Relaxed structures from a DFT study of these cases:
- an O vacancy near the interface of amorphous HfO2 on amorphous InGa3Zn2O8
- an O vacancy with added F near the interface of amorphous HfO2 on amorphous InGa3Zn2O8

They can include metastable forms and reference structures, such as a clean host or a free molecule. Learned potentials proposed many of the starting structures, and made any amorphous part.

A periodic cell (FGa30Hf40In10O160Zn20, charge +1), relaxed in r2SCAN:
261
Lattice="11 0 0 0 11 0 0 0 25.96" pbc="T T T"
O 6.253 8.405 0.003
Ga 0.863 4.839 0.168
O 0.633 1.328 0.377
Ga 1.8 9.366 0.539
O 4.508 5.734 0.731
O 4.273 10.987 0.66
O 10.275 5.838 0.933
O 0.454 8.123 0.854
O 3.429 8.453 0.896
Zn 4.779 1.881 0.979
In 9.748 2.432 1.081
O 7.704 9.954 1.301
Zn 7.295 0.843 1.697
O 1.822 5.509 1.657
O 7.17 5.847 1.694
Zn 7.071 7.963 1.755
In 9.795 9.788 1.794
O 1.076 10.38 1.946
Zn 5.696 4.565 2.04
Ga 1.419 1.292 2.118
O 6.226 2.62 2.139
Ga 4.497 9.768 2.08
O 3.17 2.025 2.179
Ga 0.507 6.779 2.252
O 8.999 7.761 2.33
O 9.353 0.847 2.446
O 0.601 3.032 2.366
In 3.468 6.753 2.433
Ga 8.889 5.627 2.509
O 8.926 3.734 2.55
Zn 2.615 3.838 2.675
O 5.229 8.065 2.835
O 5.777 0.053 2.965
O 1.73 7.844 3.129
O 4.232 4.88 3.365
O 3.368 10.152 3.497
Zn 7.557 2.889 3.596
O 10.59 5.813 3.551
Zn 4.058 1.008 3.699
Ga 1.525 9.648 3.71
Ga 0.14 4.072 3.85
O 10.301 9.628 3.953
O 1.187 0.764 4.069
O 8.171 6.039 4.284
Ga 6.752 10.642 4.446
In 10.099 0.777 4.464
In 9.055 7.946 4.477
O 1.875 4.239 4.565
Ga 5.45 7.854 4.676
O 7.093 8.878 4.7
O 8.042 0.955 4.906
O 3.468 6.878 4.867
O 10.226 2.961 5.004
O 6.657 3.522 5.136
Ga 3.44 5.033 5.129
O 3.691 1.976 5.27
Ga 7.218 5.186 5.55
O 1.582 9.268 5.554
O 5.895 6.429 5.724
O 5.875 0.287 5.941
In 1.893 1.285 6.006
Ga 2.757 8.023 6.096
Zn 5.093 2.888 6.155
O 4.576 8.697 6.278
O 10.815 0.328 6.546
O 9.72 7.91 6.453
Ga 7.494 1.158 6.709
Zn 0.012 9.318 6.665
Ga 10.399 3.425 6.757
O 4.064 4.533 6.818
Ga 4.726 10.39 7.02
O 1.012 2.681 7.318
O 7.955 5.182 7.269
O 10.544 5.16 7.284
O 2.976 10.901 7.295
Zn 5.705 7.341 7.372
O 6.328 2.302 7.603
O 9.074 2.324 7.552
Ga 9.132 6.61 7.61
O 2.041 7.463 7.704
O 8.288 10.784 7.787
Ga 9.918 0.621 8.184
F 3.719 2.118 8.152
Zn 0.938 5.92 8.245
O 7.427 7.64 8.242
O 5.762 10.313 8.535
In 7.658 3.623 8.681
Ga 4.203 4.907 8.655
O 0.385 9.819 8.659
O 4.551 6.811 8.845
Ga 7.468 9.412 8.844
Ga 2.181 10.373 8.866
Zn 1.282 2.629 9.112
Zn 5.771 1.238 9.157
O 3.502 3.109 9.221
O 10.205 6.902 9.209
O 5.927 4.675 9.475
Ga 2.828 7.463 9.45
O 2.405 5.52 9.577
O 3.404 9.239 9.648
O 1.901 0.834 9.925
O 9.972 1.025 10.015
Ga 10.709 8.684 10.006
O 7.248 2.035 10.12
O 8.947 9.36 10.128
In 6.332 6.666 10.167
O 8.831 4.184 10.431
O 6.426 8.868 10.477
O 1.318 7.822 10.608
O 4.76 0.724 10.659
Ga 9.553 5.875 10.683
Ga 4.844 9.883 10.711
O 1.113 3.166 10.853
Ga 8.402 0.924 11.04
Zn 0.503 0.382 11.165
In 3.249 1.964 11.249
O 8.148 6.882 11.169
Ga 1.852 4.872 11.398
Zn 7.297 3.466 11.602
O 3.538 4.011 11.603
O 10.972 5.328 11.695
Ga 7.952 8.82 11.692
O 5.073 6.681 11.839
O 0.063 9.582 11.864
In 10.299 3.14 12.116
O 7.71 10.692 12.216
O 4.599 9.414 12.437
O 8.403 2.097 12.521
Ga 4.727 5.048 12.489
Ga 1.127 8.029 12.501
O 10.986 1.247 12.819
O 2.112 6.296 12.803
O 2.794 0.878 12.927
O 6.218 4.105 12.95
Zn 5.715 8.02 13.202
O 1.251 3.672 13.39
O 10.599 7.402 13.428
O 7.613 8.239 13.383
Zn 10.364 10.379 13.493
Zn 3.476 10.18 13.68
O 9.671 4.231 13.821
Hf 0.249 5.511 13.896
O 2.124 8.601 14.038
Hf 7.409 0.786 14.111
Hf 1.554 1.875 14.149
O 4.288 5.229 14.331
Zn 8.923 7.439 14.555
O 5.724 2.018 14.704
Hf 3.186 6.919 14.718
O 8.92 10.657 14.756
Hf 5.726 4.011 15.043
O 4.927 7.927 14.966
O 0.549 10.807 15.048
O 8.46 2.125 15.341
O 6.12 10.606 15.268
O 1.665 5.675 15.373
O 3.026 2.424 15.498
O 7.32 5.051 15.585
O 10.071 5.945 15.629
O 3.291 10.57 15.55
O 0.381 2.194 15.777
Hf 9.125 4.077 15.831
Hf 9.933 0.844 16.124
Hf 4.601 0.982 16.125
O 7.942 7.863 16.169
Hf 1.552 9.456 16.181
Hf 6.165 8.858 16.438
O 2.706 7.685 16.598
O 10.988 8.104 16.702
O 5.381 3.943 17.015
O 10.955 4.12 17.067
Hf 0.682 6.204 17.097
Hf 1.826 2.993 17.163
O 10.139 10.377 17.503
O 5.954 1.213 17.604
O 5.469 7.189 17.553
O 8.429 4.273 17.728
Hf 9.132 8.49 17.748
Hf 6.847 5.637 17.801
O 9.508 1.831 17.887
O 3.494 1.869 17.89
O 4.936 9.722 17.916
O 7.496 9.705 17.889
O 2.131 10.094 17.909
O 2.184 4.828 18.016
Hf 3.68 8.082 18.443
O 1.042 1.787 18.567
O 8.231 6.848 18.69
Hf 5.275 2.845 18.798
Hf 10.054 3.647 18.914
O 10.744 5.767 18.913
O 1.65 7.512 18.981
Hf 6.407 10.944 19.215
Hf 10.067 0.414 19.26
Hf 2.677 0.501 19.327
O 6.069 4.773 19.408
O 10.131 8.44 19.545
O 3.833 6.46 19.676
O 6.917 2.099 19.788
Hf 1.779 5.622 19.93
O 4.633 0.934 19.985
O 3.255 9.425 20.09
O 8.354 10.807 20.116
O 0.771 10.795 20.192
O 0.728 3.899 20.322
O 8.858 4.529 20.28
O 4.185 3.441 20.426
O 9.856 2.081 20.457
Hf 9.457 6.504 20.458
Hf 0.963 8.774 20.514
O 6.131 9.74 20.911
O 2.371 1.6 21.129
Hf 4.742 5.322 21.176
Hf 7.608 3.25 21.282
O 0.406 6.789 21.27
O 8.046 7.685 21.32
Hf 0.562 2.275 21.521
O 2.659 5.587 21.749
Hf 8.087 9.63 21.802
Hf 4.369 9.044 21.862
O 10.259 9.46 21.928
Hf 4.216 2.009 21.997
O 6.64 4.902 21.974
O 5.284 7.176 22.015
O 2.28 8.437 22.141
O 6.229 2.137 22.5
O 9.134 5.731 22.501
O 4.238 10.962 22.517
O 8.711 2.788 22.919
O 4.246 3.968 22.895
Hf 7.224 6.682 22.951
O 0.495 3.463 23.114
Hf 1.629 6.763 23.074
O 0.424 0.928 23.22
O 7.14 8.727 23.463
O 8.656 10.759 23.478
Hf 10.653 10.149 23.731
Hf 9.679 4.344 23.834
O 3.178 1.715 24.012
O 0.341 8.208 23.974
O 4.253 8.918 24.009
Hf 7.107 2.207 24.4
O 3.088 6.346 24.41
O 0.299 5.785 24.498
O 5.78 5.96 24.461
Hf 3.928 10.86 24.552
O 6.07 0.319 24.697
Hf 1.278 2.159 24.659
Hf 4.137 4.473 24.778
O 8.423 6.687 24.755
O 1.917 10.311 24.946
O 8.03 3.963 25.007
Hf 7.485 9.944 25.13
Hf 4.617 7.453 25.344
O 5.43 3.008 25.407
Hf 10.18 7.353 25.381
O 10.672 3.486 25.509
O 2.327 3.809 25.47
O 9.59 9.424 25.483
Zn 7.21 5.498 25.791
O 8.212 1.312 25.885

A periodic cell (FGa30Hf40In10O160Zn20, charge +1), relaxed in r2SCAN:
261
Lattice="11 0 0 0 11 0 0 0 25.96" pbc="T T T"
O 6.317 8.374 0.018
Ga 0.872 4.845 0.202
O 0.632 1.347 0.388
Ga 1.817 9.336 0.53
O 4.535 5.732 0.726
O 4.292 10.989 0.653
O 0.579 8 0.795
Zn 4.759 1.899 0.94
O 3.462 8.446 0.899
O 10.266 5.818 0.977
In 9.735 2.458 1.121
O 7.689 9.96 1.326
Zn 7.271 0.854 1.711
O 1.851 5.509 1.682
O 7.215 5.872 1.712
Zn 7.116 7.961 1.785
In 9.801 9.835 1.831
O 1.025 10.347 1.897
Ga 1.401 1.313 2.122
O 3.158 2.058 2.143
Zn 5.733 4.587 2.07
Ga 4.513 9.754 2.068
O 6.183 2.61 2.156
Ga 0.508 6.757 2.276
O 9.055 7.813 2.336
O 0.578 3.05 2.425
In 3.472 6.787 2.448
O 9.339 0.858 2.47
O 8.833 3.683 2.593
Ga 8.91 5.558 2.562
Zn 2.685 3.872 2.694
O 5.256 8.081 2.839
O 5.801 0.037 2.969
O 1.685 7.852 3.184
O 4.304 4.96 3.383
O 3.339 10.163 3.434
Zn 4.11 1.014 3.591
O 10.596 5.777 3.577
Zn 7.494 2.813 3.674
Ga 1.484 9.669 3.695
O 1.166 0.745 4.001
Ga 0.258 4.088 3.968
O 10.325 9.663 4.001
O 8.182 6.048 4.306
In 10.092 0.842 4.518
O 2.001 4.369 4.523
In 9.092 7.952 4.493
Ga 6.777 10.636 4.465
Ga 5.456 7.884 4.7
O 7.12 8.869 4.675
O 8.006 1.006 4.886
O 3.501 6.998 4.858
O 10.391 2.96 5.129
O 3.752 1.803 5.229
O 6.582 3.537 5.171
Ga 3.545 5.15 5.17
Ga 7.211 5.186 5.565
O 1.662 9.47 5.611
O 5.876 6.424 5.706
In 1.982 0.97 5.945
O 5.932 0.195 6.004
Ga 2.779 8.121 6.118
Zn 4.956 2.895 6.167
O 4.611 8.714 6.366
O 9.761 7.976 6.458
O 10.868 0.444 6.577
Zn 10.986 9.436 6.723
Ga 7.413 1.168 6.757
O 4.125 4.58 6.845
F 1.926 2.819 6.944
Ga 10.347 3.457 6.891
O 10.573 5.25 7.108
Ga 4.806 10.378 7.163
O 7.932 5.239 7.297
O 8.752 2.417 7.355
Zn 5.692 7.244 7.407
O 3.11 0.008 7.48
O 6.126 2.302 7.622
Ga 9.136 6.66 7.588
O 2.084 7.447 7.677
O 8.365 10.87 7.818
Ga 9.916 0.985 8.24
Zn 0.937 5.916 8.187
O 7.435 7.712 8.186
O 10.944 2.579 8.393
In 7.58 3.636 8.669
O 0.482 9.744 8.663
O 5.812 10.452 8.696
Ga 4.173 4.68 8.774
Ga 7.548 9.471 8.834
Zn 1.743 2.63 8.932
O 4.566 6.681 8.881
Ga 2.228 10.32 8.954
Zn 5.383 1.564 9.211
O 3.716 2.85 9.167
O 10.218 6.856 9.191
Ga 2.869 7.398 9.423
O 2.377 5.452 9.525
O 5.956 4.638 9.608
O 3.497 9.169 9.636
O 1.92 0.765 9.992
Ga 10.759 8.65 9.986
O 9.785 0.974 10.143
O 7.083 2.062 10.11
O 8.994 9.277 10.129
In 6.316 6.665 10.188
O 8.822 4.13 10.438
O 6.476 8.826 10.47
O 1.363 7.785 10.596
Ga 4.94 9.904 10.638
Ga 9.558 5.83 10.653
O 4.784 0.743 10.791
O 1.27 3.122 10.811
Zn 0.416 0.397 11.097
Ga 8.198 0.922 11.053
O 8.152 6.821 11.176
In 3.216 2.036 11.251
Ga 1.885 4.854 11.365
Zn 7.222 3.505 11.576
O 3.588 4.086 11.649
O 10.986 5.253 11.646
Ga 8.001 8.777 11.669
O 5.079 6.755 11.89
O 0.094 9.569 11.861
In 10.27 3.095 11.975
O 7.645 10.639 12.232
O 4.666 9.499 12.415
O 8.278 2.093 12.53
Ga 4.741 5.116 12.541
Ga 1.137 8.021 12.485
O 10.972 1.271 12.799
O 2.112 6.296 12.8
O 2.833 0.923 12.961
O 6.246 4.182 12.987
Zn 5.737 8.097 13.199
O 1.296 3.665 13.348
O 10.594 7.352 13.37
O 7.643 8.218 13.372
Zn 10.371 10.398 13.459
Zn 3.468 10.208 13.64
O 9.714 4.153 13.787
Hf 0.264 5.468 13.848
O 2.137 8.617 14.017
Hf 7.392 0.79 14.104
Hf 1.536 1.878 14.127
O 4.296 5.251 14.386
Zn 8.96 7.421 14.558
O 5.71 2.023 14.703
Hf 3.181 6.929 14.713
O 8.925 10.665 14.726
O 4.93 7.957 14.947
Hf 5.739 4.016 15.045
O 0.548 10.808 15.036
O 8.446 2.119 15.349
O 6.114 10.606 15.282
O 1.661 5.672 15.352
O 3.006 2.414 15.511
O 3.304 10.555 15.539
O 7.334 5.056 15.584
O 10.073 5.934 15.585
O 0.368 2.193 15.774
Hf 9.132 4.068 15.795
Hf 9.926 0.838 16.114
Hf 4.587 0.989 16.119
O 7.958 7.889 16.15
Hf 1.562 9.469 16.17
Hf 6.169 8.86 16.442
O 2.703 7.686 16.591
O 10.987 8.1 16.685
O 5.405 3.935 17.026
O 10.953 4.124 17.05
Hf 0.68 6.198 17.07
Hf 1.819 2.989 17.157
O 5.471 7.171 17.529
O 10.144 10.377 17.502
O 5.935 1.196 17.615
O 8.439 4.263 17.706
Hf 9.141 8.494 17.744
Hf 6.853 5.618 17.797
O 9.503 1.822 17.89
O 3.487 1.877 17.902
O 4.949 9.695 17.946
O 7.501 9.704 17.898
O 2.142 10.109 17.898
O 2.181 4.831 18.006
Hf 3.684 8.073 18.437
O 1.028 1.79 18.57
O 8.236 6.846 18.673
Hf 5.275 2.84 18.802
Hf 10.05 3.641 18.895
O 10.749 5.766 18.898
O 1.656 7.514 18.979
Hf 6.405 10.937 19.226
Hf 10.072 0.416 19.261
Hf 2.665 0.508 19.333
O 6.069 4.77 19.412
O 10.14 8.439 19.544
O 3.841 6.457 19.676
O 6.914 2.088 19.797
Hf 1.78 5.621 19.919
O 4.622 0.928 20
O 3.248 9.413 20.095
O 8.361 10.8 20.124
O 8.843 4.523 20.247
O 0.776 10.785 20.184
O 0.718 3.909 20.323
O 4.181 3.441 20.428
Hf 9.466 6.496 20.437
O 9.845 2.084 20.472
Hf 0.974 8.769 20.516
O 6.141 9.746 20.945
O 2.35 1.618 21.139
Hf 4.749 5.318 21.174
Hf 7.629 3.241 21.284
O 0.414 6.79 21.265
O 8.059 7.685 21.31
Hf 0.544 2.307 21.543
O 2.662 5.587 21.744
Hf 8.109 9.625 21.811
Hf 4.369 9.038 21.863
O 10.269 9.479 21.933
Hf 4.206 2.007 21.994
O 6.647 4.889 21.974
O 5.303 7.175 22.016
O 2.283 8.432 22.161
O 6.226 2.134 22.501
O 9.148 5.703 22.45
O 4.211 10.958 22.515
O 4.246 3.972 22.895
Hf 7.252 6.66 22.932
O 8.698 2.816 22.956
O 0.466 3.488 23.14
Hf 1.628 6.752 23.077
O 0.425 0.938 23.237
O 7.229 8.687 23.506
O 8.672 10.764 23.501
Hf 10.669 10.148 23.744
Hf 9.643 4.397 23.895
O 3.167 1.718 24.023
O 0.308 8.19 23.958
O 4.3 8.92 24.016
Hf 7.109 2.186 24.396
O 3.116 6.36 24.401
O 0.32 5.786 24.53
O 5.813 5.954 24.46
Hf 3.919 10.859 24.547
O 6.072 0.299 24.675
Hf 1.265 2.187 24.667
O 8.505 6.511 24.717
Hf 4.142 4.477 24.78
O 1.919 10.281 24.935
O 8.031 3.9 25.093
Hf 7.503 9.956 25.142
Hf 4.654 7.444 25.342
O 5.429 2.999 25.386
Hf 10.193 7.351 25.407
O 10.669 3.498 25.542
O 2.333 3.824 25.476
O 9.609 9.407 25.525
Zn 7.207 5.471 25.813
O 8.19 1.259 25.91

A periodic cell (FGa30Hf40In10O160Zn20, charge +1), relaxed in r2SCAN:
261
Lattice="11 0 0 0 11 0 0 0 25.96" pbc="T T T"
O 6.314 8.347 0.001
Ga 0.87 4.813 0.183
O 0.626 1.318 0.401
Ga 1.81 9.313 0.544
O 4.532 5.708 0.715
O 4.304 10.97 0.666
O 0.501 8.035 0.82
O 3.469 8.44 0.869
Zn 4.754 1.879 0.973
O 10.273 5.799 0.955
In 9.731 2.422 1.108
O 7.642 9.941 1.326
Zn 7.253 0.831 1.729
O 1.846 5.446 1.666
O 7.174 5.826 1.698
Zn 7.068 7.924 1.776
In 9.768 9.784 1.813
O 1.048 10.332 1.929
Ga 1.403 1.272 2.148
Zn 5.723 4.542 2.11
Ga 4.518 9.742 2.088
O 3.156 2.017 2.174
O 6.212 2.586 2.151
Ga 0.538 6.718 2.251
O 8.974 7.745 2.295
O 0.582 3.003 2.432
In 3.504 6.73 2.42
O 9.306 0.835 2.452
Ga 8.896 5.577 2.526
O 8.859 3.691 2.559
Zn 2.659 3.818 2.758
O 5.247 8.055 2.838
O 5.789 0.041 3.01
O 1.779 7.815 3.046
O 4.266 4.921 3.4
O 3.369 10.124 3.488
O 10.591 5.79 3.557
Zn 4.074 0.985 3.68
Zn 7.552 2.815 3.671
Ga 1.533 9.604 3.679
Ga 0.202 4.075 3.928
O 10.194 9.624 3.931
O 1.177 0.684 4.065
O 8.16 6.008 4.275
In 10.092 0.768 4.492
In 9.024 7.922 4.481
Ga 6.755 10.632 4.518
O 1.934 4.342 4.581
Ga 5.406 7.863 4.723
O 7.083 8.859 4.684
O 8.031 0.992 4.934
O 3.5 6.979 4.925
O 10.28 2.951 5.052
O 6.549 3.53 5.106
O 3.639 1.938 5.218
Ga 3.505 5.131 5.206
O 1.411 9.039 5.431
Ga 7.193 5.16 5.55
O 5.893 6.418 5.742
O 5.92 0.249 6.03
In 1.933 1.104 6.042
Zn 5.007 2.813 6.223
Ga 2.8 8.181 6.196
O 9.696 7.871 6.45
O 4.657 8.737 6.353
O 10.81 0.283 6.534
Zn 10.977 9.285 6.672
Ga 7.497 1.135 6.785
Ga 10.528 3.353 6.825
O 4.077 4.504 6.874
O 2.776 10.39 7.144
O 7.981 5.177 7.244
Ga 4.7 10.473 7.17
O 1.127 2.563 7.32
O 10.585 5.094 7.359
Zn 5.694 7.308 7.411
O 9.154 2.29 7.589
O 6.412 2.415 7.594
Ga 9.138 6.592 7.624
F 4.138 1.244 7.751
O 2.074 7.487 7.758
O 8.317 10.759 7.807
Ga 9.967 0.578 8.225
Zn 0.972 5.934 8.263
O 7.43 7.624 8.279
In 7.798 3.638 8.677
O 0.318 9.841 8.671
O 5.768 10.318 8.684
Ga 4.283 4.765 8.78
O 4.591 6.701 8.902
Ga 7.467 9.41 8.866
Ga 2.158 10.283 8.878
Zn 1.88 2.699 9.002
Zn 5.465 1.704 9.197
O 10.206 6.907 9.215
O 3.822 3.063 9.362
Ga 2.878 7.422 9.491
O 6.106 4.665 9.614
O 2.398 5.526 9.633
O 3.435 9.209 9.687
O 1.998 0.784 9.893
Ga 10.71 8.695 10.03
O 9.931 1.022 10.052
O 7.188 2.06 10.091
O 8.953 9.345 10.145
In 6.38 6.675 10.207
O 8.909 4.168 10.463
O 6.466 8.826 10.538
O 1.32 7.851 10.62
Ga 4.941 9.957 10.58
Ga 9.595 5.887 10.694
O 4.88 0.801 10.785
O 1.212 3.146 10.768
Ga 8.339 0.94 11.021
Zn 0.547 0.47 11.115
In 3.295 2.054 11.265
O 8.198 6.87 11.252
Ga 1.876 4.849 11.395
Zn 7.223 3.516 11.535
O 0.016 5.325 11.692
Ga 7.997 8.822 11.707
O 3.518 4.065 11.852
O 5.069 6.772 11.874
O 0.09 9.639 11.864
In 10.297 3.163 12.027
O 7.739 10.692 12.23
O 4.668 9.573 12.39
O 8.328 2.135 12.493
Ga 1.124 8.075 12.505
Ga 4.75 5.144 12.555
O 10.961 1.298 12.788
O 2.114 6.356 12.848
O 2.769 0.921 12.912
O 6.264 4.206 12.963
Zn 5.698 8.142 13.165
O 1.231 3.693 13.378
O 10.583 7.419 13.406
O 7.599 8.279 13.409
Zn 10.347 10.45 13.452
Zn 3.459 10.238 13.631
O 9.681 4.239 13.799
Hf 0.262 5.527 13.878
O 2.131 8.668 14.037
Hf 7.398 0.823 14.088
Hf 1.52 1.905 14.13
O 4.342 5.306 14.413
Zn 8.942 7.456 14.56
O 5.705 2.05 14.67
Hf 3.177 6.952 14.716
O 8.915 10.693 14.739
O 4.914 8.016 14.929
Hf 5.774 4.045 15.031
O 0.541 10.853 15.041
O 8.437 2.154 15.334
O 6.122 10.645 15.277
O 1.668 5.691 15.377
O 2.988 2.437 15.498
O 3.308 10.6 15.531
O 7.351 5.093 15.594
O 10.081 5.971 15.619
O 0.333 2.24 15.761
Hf 9.152 4.094 15.807
Hf 9.913 0.866 16.118
Hf 4.591 1.031 16.101
O 7.949 7.905 16.156
Hf 1.559 9.499 16.155
Hf 6.163 8.886 16.428
O 2.697 7.713 16.594
O 10.991 8.136 16.692
O 5.415 3.927 17.004
O 10.958 4.151 17.067
Hf 0.689 6.237 17.09
Hf 1.81 3.015 17.152
O 5.461 7.184 17.507
O 10.131 10.4 17.503
O 5.926 1.204 17.611
O 8.438 4.282 17.711
Hf 9.136 8.512 17.743
Hf 6.853 5.639 17.788
O 9.489 1.843 17.893
O 3.481 1.901 17.894
O 7.497 9.723 17.893
O 2.144 10.13 17.889
O 2.187 4.842 18.019
O 4.951 9.698 17.953
Hf 3.679 8.084 18.433
O 1.019 1.807 18.56
O 8.231 6.862 18.673
Hf 5.269 2.852 18.793
Hf 10.046 3.655 18.901
O 10.746 5.778 18.908
O 1.646 7.518 18.974
Hf 6.393 10.942 19.222
Hf 10.056 0.429 19.262
Hf 2.655 0.523 19.321
O 6.047 4.788 19.394
O 10.133 8.448 19.544
O 3.835 6.476 19.682
O 6.904 2.094 19.792
Hf 1.773 5.625 19.925
O 4.611 0.93 19.994
O 3.23 9.419 20.092
O 8.35 10.806 20.127
O 8.83 4.532 20.248
O 0.762 10.797 20.178
O 0.709 3.914 20.332
O 4.178 3.441 20.425
Hf 9.461 6.5 20.439
O 9.83 2.095 20.476
Hf 0.968 8.779 20.515
O 6.132 9.743 20.94
O 2.342 1.622 21.136
Hf 4.745 5.316 21.168
Hf 7.63 3.231 21.284
O 0.408 6.795 21.267
O 8.049 7.68 21.31
Hf 0.536 2.303 21.544
O 2.659 5.587 21.746
Hf 8.096 9.621 21.806
Hf 4.357 9.036 21.855
O 10.261 9.47 21.935
Hf 4.199 1.999 21.99
O 6.642 4.88 21.963
O 5.298 7.17 22.017
O 2.272 8.433 22.162
O 6.221 2.125 22.496
O 9.143 5.694 22.453
O 4.199 10.949 22.514
O 4.24 3.958 22.892
Hf 7.241 6.649 22.93
O 8.691 2.801 22.956
O 0.459 3.47 23.145
Hf 1.618 6.751 23.077
O 0.415 0.919 23.233
O 7.221 8.677 23.501
O 8.656 10.756 23.495
Hf 10.651 10.136 23.746
Hf 9.634 4.378 23.896
O 3.159 1.697 24.022
O 0.298 8.181 23.97
O 4.291 8.909 24.005
Hf 7.092 2.166 24.395
O 5.798 5.934 24.446
O 3.1 6.345 24.404
O 0.308 5.772 24.523
Hf 3.911 10.845 24.553
O 6.052 0.285 24.659
Hf 1.258 2.151 24.672
O 8.483 6.485 24.72
Hf 4.132 4.454 24.78
O 1.911 10.271 24.952
O 8.025 3.872 25.098
Hf 7.483 9.946 25.136
Hf 4.637 7.433 25.326
O 5.416 2.975 25.392
Hf 10.17 7.327 25.402
O 10.662 3.468 25.535
O 2.324 3.796 25.455
O 9.574 9.393 25.52
Zn 7.171 5.433 25.803
O 8.167 1.218 25.904
